Relaxed structures from a DFT study of the aqueous cleavage of the Si-O bond of Si(C3H7)(OH)2-OSiH3 (a cluster model of a low-k film or a silane's monolayer) by water (helped by H3PO4); 3 further explicit waters

They can include metastable forms and fragments. Learned potentials proposed many of the starting structures.

The reactants' complex (3 C, 23 H, 11 O, 1 P and 2 Si atoms, singlet), relaxed in B3LYP-D4 in a continuum of water:
40
pbc="F F F"
C 2.116 2.364 2.714
C 2.773 2.314 1.334
C 2.636 0.96 0.611
Si 0.922 0.305 0.37
O 0.823 -0.82 -0.816
O 0.292 -0.418 1.717
O -0.112 1.504 -0.1
Si -0.158 2.891 -1.016
O -0.536 -3.037 1.66
O -1.876 -2.372 -2.446
P -1.886 -1.016 -3.233
O -2.984 -0.085 -2.582
O -0.484 -0.332 -3.002
O -2.157 -1.19 -4.676
O 1.19 -3.388 -0.421
O -2.725 0.435 -0.006
O -2.609 -2.335 -0.005
H 2.481 1.547 3.36
H 1.018 2.274 2.648
H 2.33 3.317 3.223
H 3.845 2.552 1.433
H 2.351 3.115 0.702
H 3.205 0.181 1.152
H 3.096 1.024 -0.391
H 1.006 -1.8 -0.677
H 0.377 0.02 2.578
H -0.162 4.063 -0.112
H 1.026 2.938 -1.905
H -1.403 2.864 -1.814
H -0.629 -3.485 2.514
H -0.227 -2.121 1.853
H -1.861 0.879 0.119
H -2.881 0.142 -1.607
H -0.007 -0.543 -2.137
H 0.772 -3.887 -1.14
H 0.577 -3.475 0.348
H -3.39 1.007 0.409
H -2.691 -1.372 0.171
H -2.144 -2.363 -1.447
H -1.913 -2.654 0.616

The products' complex (3 C, 23 H, 11 O, 1 P and 2 Si atoms, singlet), relaxed in B3LYP-D4 in a continuum of water:
40
pbc="F F F"
C -4.118 -0.431 -0.177
C -3.067 -1.293 -0.878
C -1.941 -1.788 0.049
Si -0.907 -0.49 0.872
O 0.506 -1.119 1.448
O -0.608 0.771 -0.155
O 0.464 0.261 -2.528
Si 0.266 -1.036 -3.542
O 2.283 -1.857 -0.345
O 3.742 2.965 -0.7
P 2.85 1.749 -0.168
O 2.712 0.678 -1.223
O 1.443 2.439 0.104
O 3.499 1.332 1.129
O -1.545 0.182 2.243
O 0.141 2.005 3.546
O 2.048 0.382 2.929
H -4.943 -0.174 -0.86
H -3.691 0.52 0.185
H -4.549 -0.956 0.691
H -2.628 -0.726 -1.717
H -3.56 -2.169 -1.332
H -2.351 -2.441 0.841
H -1.238 -2.42 -0.523
H 1.171 -1.471 0.778
H -0.37 0.553 -1.097
H -0.978 -0.79 -4.305
H 0.132 -2.301 -2.78
H 1.422 -1.148 -4.467
H 2.539 -0.959 -0.676
H 3.085 -2.224 0.055
H 3.492 3.289 -1.583
H 1.357 0.425 -2.1
H 0.655 1.822 0.071
H -2.462 0.498 2.219
H -0.564 1.467 3.118
H 1.384 1.102 3.224
H 0.181 2.827 3.032
H 1.47 -0.277 2.421
H 2.677 0.804 2.198

An intermediate (3 C, 23 H, 11 O, 1 P and 2 Si atoms, singlet), relaxed in B3LYP-D4 in a continuum of water:
40
pbc="F F F"
C -2.064 -3.668 1.559
C -1.405 -2.656 0.621
C -0.143 -2.011 1.224
Si 0.738 -0.868 0.03
O -0.21 0.662 0.927
O 2.111 -0.005 0.503
O 1.627 -2.046 -0.864
Si 2.176 -3.578 -0.821
O -1.97 3.25 -0.58
O 0.429 3.279 0.618
P 1.688 3.479 -0.186
O 2.842 2.546 0.388
O 2.232 4.944 0.141
O 1.554 3.292 -1.681
O -0.097 -0.341 -1.352
O -2.848 0.896 0.536
O -0.501 1.999 -2.326
H -2.358 -3.193 2.51
H -2.969 -4.109 1.108
H -1.371 -4.492 1.801
H -1.152 -3.153 -0.331
H -2.132 -1.868 0.363
H 0.564 -2.808 1.518
H -0.408 -1.485 2.155
H -1.202 0.66 0.829
H 2.921 -0.454 0.215
H 2.96 -3.842 -2.055
H 1.062 -4.56 -0.753
H 3.06 -3.807 0.355
H -2.37 4.109 -0.785
H -1.136 3.43 -0.068
H 0.066 1.607 0.784
H 2.568 1.582 0.444
H 2.949 5.252 -0.439
H -0.369 1.069 -1.918
H 0.098 -0.91 -2.114
H -2.749 1.808 0.178
H -3.37 0.992 1.346
H 0.379 2.531 -2.119
H -1.201 2.467 -1.762
